Relaxed structures from a DFT study of Cp adsorbed on Al-terminated Al3Ti(110)

They can include metastable forms and reference structures, such as a clean host or a free molecule. Learned potentials proposed many of the starting structures, and made any amorphous part.

A slab (Al66C5H5Ti18), relaxed in rev-vdW-DF2 with the first 48 atoms held:
94
Lattice="10.842 0 0 -2.7105 12.9145 0 0 0 25" pbc="T T F"
Al 1.355 2.152 6
Al 4.066 2.152 6
Al 6.776 2.152 6
Al 9.487 2.152 6
Al -1.355 6.457 6
Al 1.355 6.457 6
Al 4.066 6.457 6
Al 6.776 6.457 6
Al -1.355 10.762 6
Al 1.355 10.762 6
Al 4.066 10.762 6
Al 6.776 10.762 6
Al 0 0 7.355
Ti 2.711 0 7.355
Al 5.421 0 7.355
Ti 8.132 0 7.355
Ti 0 4.305 7.355
Al 2.71 4.305 7.355
Ti 5.421 4.305 7.355
Al 8.132 4.305 7.355
Al 0 8.61 7.355
Ti 2.711 8.61 7.355
Al 5.421 8.61 7.355
Ti 8.131 8.61 7.355
Al 1.355 2.152 8.71
Al 4.066 2.152 8.71
Al 6.776 2.152 8.71
Al 9.487 2.152 8.71
Al -1.355 6.457 8.71
Al 1.355 6.457 8.71
Al 4.066 6.457 8.71
Al 6.776 6.457 8.71
Al -1.355 10.762 8.71
Al 1.355 10.762 8.71
Al 4.066 10.762 8.71
Al 6.776 10.762 8.71
Ti 0 0 10.066
Al 2.711 0 10.066
Ti 5.421 0 10.066
Al 8.132 0 10.066
Al 0 4.305 10.066
Ti 2.71 4.305 10.066
Al 5.421 4.305 10.066
Ti 8.132 4.305 10.066
Ti 0 8.61 10.066
Al 2.711 8.61 10.066
Ti 5.421 8.61 10.066
Al 8.131 8.61 10.066
Al 1.356 2.147 11.407
Al 9.485 2.148 11.409
Al 4.063 2.152 11.409
Al 6.778 2.153 11.408
Al -1.356 6.458 11.406
Al 1.356 6.457 11.412
Al 4.065 6.458 11.411
Al 6.777 6.458 11.408
Al -1.353 10.765 11.414
Al 1.357 10.763 11.392
Al 4.063 10.763 11.392
Al 6.774 10.766 11.42
Ti 0 4.292 12.788
Ti 5.419 4.303 12.787
Ti 2.71 8.61 12.774
Ti 8.131 8.622 12.77
Ti 0.008 12.908 12.765
Ti 5.411 12.91 12.762
Al 5.42 0.011 12.946
Al 8.131 12.868 12.935
Al 2.71 4.3 12.969
Al 8.13 4.298 12.97
Al -0.005 8.614 12.975
Al 5.427 8.619 12.981
Al 1.364 10.777 14.029
Al 4.051 10.772 14.028
Al 1.358 2.133 14.055
Al 4.061 2.141 14.063
Al 6.778 2.141 14.062
Al 9.482 2.127 14.061
Al 1.354 6.452 14.068
Al 4.064 6.455 14.065
Al 6.781 6.461 14.056
Al 9.482 6.457 14.053
Al -1.344 10.737 14.186
Al 6.764 10.755 14.198
C 7.257 11.12 16.374
C -2.164 11.374 16.359
H -1.704 12.361 16.358
H 6.504 11.896 16.521
C -1.509 10.139 16.601
C 7.087 9.726 16.661
H -0.434 10.003 16.721
C 8.347 9.133 16.769
H 6.129 9.215 16.756
H 8.544 8.076 16.932

A slab (Al66C5H5Ti18), relaxed in rev-vdW-DF2 with the first 48 atoms held:
94
Lattice="10.842 0 0 -2.7105 12.9145 0 0 0 25" pbc="T T F"
Al 1.355 2.152 6
Al 4.066 2.152 6
Al 6.776 2.152 6
Al 9.487 2.152 6
Al -1.355 6.457 6
Al 1.355 6.457 6
Al 4.066 6.457 6
Al 6.776 6.457 6
Al -1.355 10.762 6
Al 1.355 10.762 6
Al 4.066 10.762 6
Al 6.776 10.762 6
Al 0 0 7.355
Ti 2.711 0 7.355
Al 5.421 0 7.355
Ti 8.132 0 7.355
Ti 0 4.305 7.355
Al 2.71 4.305 7.355
Ti 5.421 4.305 7.355
Al 8.132 4.305 7.355
Al 0 8.61 7.355
Ti 2.711 8.61 7.355
Al 5.421 8.61 7.355
Ti 8.131 8.61 7.355
Al 1.355 2.152 8.71
Al 4.066 2.152 8.71
Al 6.776 2.152 8.71
Al 9.487 2.152 8.71
Al -1.355 6.457 8.71
Al 1.355 6.457 8.71
Al 4.066 6.457 8.71
Al 6.776 6.457 8.71
Al -1.355 10.762 8.71
Al 1.355 10.762 8.71
Al 4.066 10.762 8.71
Al 6.776 10.762 8.71
Ti 0 0 10.066
Al 2.711 0 10.066
Ti 5.421 0 10.066
Al 8.132 0 10.066
Al 0 4.305 10.066
Ti 2.71 4.305 10.066
Al 5.421 4.305 10.066
Ti 8.132 4.305 10.066
Ti 0 8.61 10.066
Al 2.711 8.61 10.066
Ti 5.421 8.61 10.066
Al 8.131 8.61 10.066
Al 1.352 2.152 11.408
Al 4.067 2.153 11.409
Al 6.775 2.158 11.408
Al 9.488 2.157 11.407
Al -1.353 6.453 11.414
Al 1.357 6.456 11.393
Al 4.063 6.456 11.393
Al 6.774 6.453 11.419
Al -1.356 10.761 11.407
Al 1.357 10.762 11.412
Al 4.065 10.762 11.412
Al 6.777 10.761 11.406
Ti 2.711 0.002 12.787
Ti 8.13 0.013 12.788
Ti 0.008 4.311 12.765
Ti 5.411 4.309 12.763
Ti 2.71 8.61 12.774
Ti 8.132 8.598 12.768
Al 2.71 4.295 12.947
Al 8.131 4.351 12.933
Al 0 0.007 12.969
Al 5.42 0.005 12.97
Al -0.005 8.606 12.976
Al 5.427 8.601 12.98
Al 1.364 6.444 14.031
Al 4.052 6.447 14.03
Al 1.352 2.165 14.062
Al 4.068 2.164 14.063
Al 6.772 2.177 14.059
Al 9.49 2.173 14.057
Al -1.361 10.759 14.054
Al 1.356 10.765 14.066
Al 4.066 10.768 14.067
Al 6.779 10.761 14.055
Al -1.345 6.48 14.183
Al 6.765 6.468 14.196
H 9.263 4.94 16.375
C 8.746 5.9 16.352
C 7.31 6.067 16.364
H 6.603 5.246 16.491
C 9.322 7.171 16.619
H -0.455 7.375 16.727
C 7.055 7.443 16.661
H 6.067 7.894 16.758
C 8.279 8.112 16.784
H 8.409 9.178 16.957

A slab (Al66C5H5Ti18), relaxed in rev-vdW-DF2 with the first 48 atoms held:
94
Lattice="10.842 0 0 -2.7105 12.9145 0 0 0 25" pbc="T T F"
Al 1.355 2.152 6
Al 4.066 2.152 6
Al 6.776 2.152 6
Al 9.487 2.152 6
Al -1.355 6.457 6
Al 1.355 6.457 6
Al 4.066 6.457 6
Al 6.776 6.457 6
Al -1.355 10.762 6
Al 1.355 10.762 6
Al 4.066 10.762 6
Al 6.776 10.762 6
Al 0 0 7.355
Ti 2.711 0 7.355
Al 5.421 0 7.355
Ti 8.132 0 7.355
Ti 0 4.305 7.355
Al 2.71 4.305 7.355
Ti 5.421 4.305 7.355
Al 8.132 4.305 7.355
Al 0 8.61 7.355
Ti 2.711 8.61 7.355
Al 5.421 8.61 7.355
Ti 8.131 8.61 7.355
Al 1.355 2.152 8.71
Al 4.066 2.152 8.71
Al 6.776 2.152 8.71
Al 9.487 2.152 8.71
Al -1.355 6.457 8.71
Al 1.355 6.457 8.71
Al 4.066 6.457 8.71
Al 6.776 6.457 8.71
Al -1.355 10.762 8.71
Al 1.355 10.762 8.71
Al 4.066 10.762 8.71
Al 6.776 10.762 8.71
Ti 0 0 10.066
Al 2.711 0 10.066
Ti 5.421 0 10.066
Al 8.132 0 10.066
Al 0 4.305 10.066
Ti 2.71 4.305 10.066
Al 5.421 4.305 10.066
Ti 8.132 4.305 10.066
Ti 0 8.61 10.066
Al 2.711 8.61 10.066
Ti 5.421 8.61 10.066
Al 8.131 8.61 10.066
Al 1.357 2.148 11.418
Al 9.485 2.148 11.414
Al 4.068 2.151 11.393
Al 6.775 2.151 11.393
Al -1.355 6.456 11.406
Al 1.354 6.456 11.407
Al 4.067 6.457 11.411
Al 6.775 6.458 11.412
Al -1.354 10.767 11.408
Al 1.353 10.762 11.408
Al 4.068 10.763 11.409
Al 6.776 10.767 11.407
Ti 2.72 0.005 12.763
Ti 8.124 0.006 12.765
Ti 0 4.293 12.768
Ti 5.421 4.305 12.774
Ti 2.712 8.612 12.787
Ti 8.131 8.623 12.788
Al 0.001 0.045 12.932
Al 2.711 12.905 12.947
Al 2.704 4.297 12.98
Al 8.136 4.3 12.976
Al 0.001 8.617 12.97
Al 5.421 8.614 12.969
Al 4.079 2.142 14.03
Al 6.767 2.139 14.031
Al -1.351 6.457 14.054
Al 1.351 6.453 14.055
Al 4.067 6.46 14.065
Al 6.777 6.463 14.068
Al -1.351 10.786 14.06
Al 1.353 10.774 14.062
Al 4.07 10.774 14.063
Al 6.773 10.782 14.055
Al 1.366 2.163 14.193
Al 9.476 2.174 14.186
H 9.692 0.645 16.381
C 10.219 1.598 16.354
C 0.815 1.749 16.361
H 1.515 0.921 16.482
C 9.66 2.877 16.62
C 1.088 3.122 16.655
H 8.597 3.094 16.728
H 2.081 3.561 16.75
C -0.129 3.806 16.781
H -0.245 4.874 16.951

A slab (Al66C5H5Ti18), relaxed in rev-vdW-DF2 with the first 48 atoms held:
94
Lattice="10.842 0 0 -2.7105 12.9145 0 0 0 25" pbc="T T F"
Al 1.355 2.152 6
Al 4.066 2.152 6
Al 6.776 2.152 6
Al 9.487 2.152 6
Al -1.355 6.457 6
Al 1.355 6.457 6
Al 4.066 6.457 6
Al 6.776 6.457 6
Al -1.355 10.762 6
Al 1.355 10.762 6
Al 4.066 10.762 6
Al 6.776 10.762 6
Al 0 0 7.355
Ti 2.711 0 7.355
Al 5.421 0 7.355
Ti 8.132 0 7.355
Ti 0 4.305 7.355
Al 2.71 4.305 7.355
Ti 5.421 4.305 7.355
Al 8.132 4.305 7.355
Al 0 8.61 7.355
Ti 2.711 8.61 7.355
Al 5.421 8.61 7.355
Ti 8.131 8.61 7.355
Al 1.355 2.152 8.71
Al 4.066 2.152 8.71
Al 6.776 2.152 8.71
Al 9.487 2.152 8.71
Al -1.355 6.457 8.71
Al 1.355 6.457 8.71
Al 4.066 6.457 8.71
Al 6.776 6.457 8.71
Al -1.355 10.762 8.71
Al 1.355 10.762 8.71
Al 4.066 10.762 8.71
Al 6.776 10.762 8.71
Ti 0 0 10.066
Al 2.711 0 10.066
Ti 5.421 0 10.066
Al 8.132 0 10.066
Al 0 4.305 10.066
Ti 2.71 4.305 10.066
Al 5.421 4.305 10.066
Ti 8.132 4.305 10.066
Ti 0 8.61 10.066
Al 2.711 8.61 10.066
Ti 5.421 8.61 10.066
Al 8.131 8.61 10.066
Al 4.064 2.148 11.414
Al 6.779 2.148 11.419
Al 1.354 2.151 11.393
Al 9.489 2.151 11.393
Al -1.354 6.457 11.411
Al 1.354 6.458 11.412
Al 4.066 6.456 11.406
Al 6.775 6.456 11.407
Al -1.353 10.763 11.409
Al 1.355 10.767 11.407
Al 4.067 10.767 11.409
Al 6.774 10.762 11.408
Ti 2.703 0.006 12.765
Ti 8.141 0.005 12.763
Ti 0 4.305 12.774
Ti 5.421 4.293 12.768
Ti 2.71 8.623 12.788
Ti 8.133 8.612 12.787
Al 5.422 0.046 12.933
Al -2.709 12.905 12.947
Al 2.715 4.3 12.976
Al 8.125 4.297 12.981
Al 0 8.614 12.969
Al 5.422 8.617 12.97
Al 1.346 2.139 14.031
Al 9.5 2.142 14.03
Al -1.354 6.46 14.065
Al 1.356 6.463 14.068
Al 4.07 6.457 14.054
Al 6.772 6.453 14.056
Al -1.351 10.774 14.063
Al 1.352 10.782 14.055
Al 4.07 10.787 14.06
Al 6.774 10.774 14.062
Al 4.055 2.175 14.186
Al 6.787 2.163 14.194
H 4.298 0.631 16.375
C 4.812 1.592 16.354
C 6.248 1.763 16.364
H 6.958 0.944 16.491
C 4.234 2.862 16.619
H 3.168 3.064 16.729
C 6.501 3.14 16.659
H 7.487 3.594 16.755
C 5.275 3.806 16.783
H 5.143 4.871 16.955

A slab (Al66C5H5Ti18), relaxed in rev-vdW-DF2 with the first 48 atoms held:
94
Lattice="10.842 0 0 -2.7105 12.9145 0 0 0 25" pbc="T T F"
Al 1.355 2.152 6
Al 4.066 2.152 6
Al 6.776 2.152 6
Al 9.487 2.152 6
Al -1.355 6.457 6
Al 1.355 6.457 6
Al 4.066 6.457 6
Al 6.776 6.457 6
Al -1.355 10.762 6
Al 1.355 10.762 6
Al 4.066 10.762 6
Al 6.776 10.762 6
Al 0 0 7.355
Ti 2.711 0 7.355
Al 5.421 0 7.355
Ti 8.132 0 7.355
Ti 0 4.305 7.355
Al 2.71 4.305 7.355
Ti 5.421 4.305 7.355
Al 8.132 4.305 7.355
Al 0 8.61 7.355
Ti 2.711 8.61 7.355
Al 5.421 8.61 7.355
Ti 8.131 8.61 7.355
Al 1.355 2.152 8.71
Al 4.066 2.152 8.71
Al 6.776 2.152 8.71
Al 9.487 2.152 8.71
Al -1.355 6.457 8.71
Al 1.355 6.457 8.71
Al 4.066 6.457 8.71
Al 6.776 6.457 8.71
Al -1.355 10.762 8.71
Al 1.355 10.762 8.71
Al 4.066 10.762 8.71
Al 6.776 10.762 8.71
Ti 0 0 10.066
Al 2.711 0 10.066
Ti 5.421 0 10.066
Al 8.132 0 10.066
Al 0 4.305 10.066
Ti 2.71 4.305 10.066
Al 5.421 4.305 10.066
Ti 8.132 4.305 10.066
Ti 0 8.61 10.066
Al 2.711 8.61 10.066
Ti 5.421 8.61 10.066
Al 8.131 8.61 10.066
Al 1.353 2.152 11.408
Al 4.068 2.153 11.409
Al 6.775 2.157 11.407
Al 9.488 2.157 11.408
Al -1.353 6.452 11.418
Al 1.357 6.456 11.393
Al 4.064 6.456 11.393
Al 6.774 6.453 11.415
Al -1.356 10.761 11.408
Al 1.356 10.761 11.411
Al 4.065 10.762 11.412
Al 6.777 10.761 11.406
Ti 2.711 0.002 12.787
Ti 8.131 0.013 12.788
Ti 0.009 4.31 12.763
Ti 5.412 4.311 12.765
Ti 2.71 8.61 12.774
Ti 8.131 8.598 12.768
Al 2.711 4.295 12.947
Al 8.132 4.349 12.931
Al 0 0.007 12.97
Al 5.42 0.004 12.97
Al -0.007 8.602 12.98
Al 5.425 8.604 12.977
Al 1.367 6.446 14.031
Al 4.055 6.444 14.031
Al 1.353 2.164 14.062
Al 4.069 2.164 14.063
Al 6.773 2.173 14.056
Al 9.491 2.176 14.06
Al -1.361 10.758 14.056
Al 1.356 10.764 14.066
Al 4.066 10.767 14.068
Al 6.78 10.761 14.054
Al -1.346 6.468 14.192
Al 6.765 6.477 14.187
H 6.939 4.971 16.387
C 7.484 5.915 16.352
C 8.925 6.036 16.359
H 9.608 5.192 16.47
C 6.951 7.204 16.627
H 5.893 7.442 16.733
C 9.226 7.401 16.656
H -0.614 7.82 16.753
C 8.023 8.11 16.787
H 7.928 9.179 16.962

A slab (Al66C5H5Ti18), relaxed in rev-vdW-DF2 with the first 48 atoms held:
94
Lattice="10.842 0 0 -2.7105 12.9145 0 0 0 25" pbc="T T F"
Al 1.355 2.152 6
Al 4.066 2.152 6
Al 6.776 2.152 6
Al 9.487 2.152 6
Al -1.355 6.457 6
Al 1.355 6.457 6
Al 4.066 6.457 6
Al 6.776 6.457 6
Al -1.355 10.762 6
Al 1.355 10.762 6
Al 4.066 10.762 6
Al 6.776 10.762 6
Al 0 0 7.355
Ti 2.711 0 7.355
Al 5.421 0 7.355
Ti 8.132 0 7.355
Ti 0 4.305 7.355
Al 2.71 4.305 7.355
Ti 5.421 4.305 7.355
Al 8.132 4.305 7.355
Al 0 8.61 7.355
Ti 2.711 8.61 7.355
Al 5.421 8.61 7.355
Ti 8.131 8.61 7.355
Al 1.355 2.152 8.71
Al 4.066 2.152 8.71
Al 6.776 2.152 8.71
Al 9.487 2.152 8.71
Al -1.355 6.457 8.71
Al 1.355 6.457 8.71
Al 4.066 6.457 8.71
Al 6.776 6.457 8.71
Al -1.355 10.762 8.71
Al 1.355 10.762 8.71
Al 4.066 10.762 8.71
Al 6.776 10.762 8.71
Ti 0 0 10.066
Al 2.711 0 10.066
Ti 5.421 0 10.066
Al 8.132 0 10.066
Al 0 4.305 10.066
Ti 2.71 4.305 10.066
Al 5.421 4.305 10.066
Ti 8.132 4.305 10.066
Ti 0 8.61 10.066
Al 2.711 8.61 10.066
Ti 5.421 8.61 10.066
Al 8.131 8.61 10.066
Al 1.353 2.157 11.415
Al 4.068 2.157 11.418
Al 6.779 2.153 11.393
Al 9.485 2.154 11.394
Al -1.352 6.457 11.408
Al 1.354 6.453 11.407
Al 4.067 6.452 11.408
Al 6.774 6.457 11.409
Al -1.354 10.763 11.407
Al 1.354 10.763 11.406
Al 4.066 10.762 11.412
Al 6.775 10.762 11.412
Ti 2.71 0.012 12.768
Ti 8.132 0 12.774
Ti -0.008 4.298 12.765
Ti 5.431 4.3 12.763
Ti 2.711 8.596 12.788
Ti 8.131 8.608 12.787
Al 2.711 4.26 12.932
Al 8.132 4.314 12.947
Al 0.005 0.004 12.977
Al 5.415 0.009 12.98
Al 0 8.603 12.969
Al 5.422 8.604 12.97
Al 6.789 2.163 14.031
Al 9.477 2.166 14.031
Al -1.352 6.445 14.062
Al 1.352 6.436 14.057
Al 4.07 6.434 14.058
Al 6.774 6.445 14.063
Al -1.35 10.766 14.055
Al 1.352 10.764 14.055
Al 4.065 10.757 14.067
Al 6.776 10.759 14.066
Al 1.345 2.131 14.184
Al 4.077 2.141 14.195
C 3.509 2.564 16.361
C 2.067 2.69 16.352
H 1.526 3.635 16.386
H 4.194 3.405 16.477
C 1.531 1.402 16.626
H 0.471 1.167 16.731
C 3.804 1.198 16.659
C 2.599 0.493 16.789
H 4.805 0.776 16.757
H -0.209 12.339 16.963
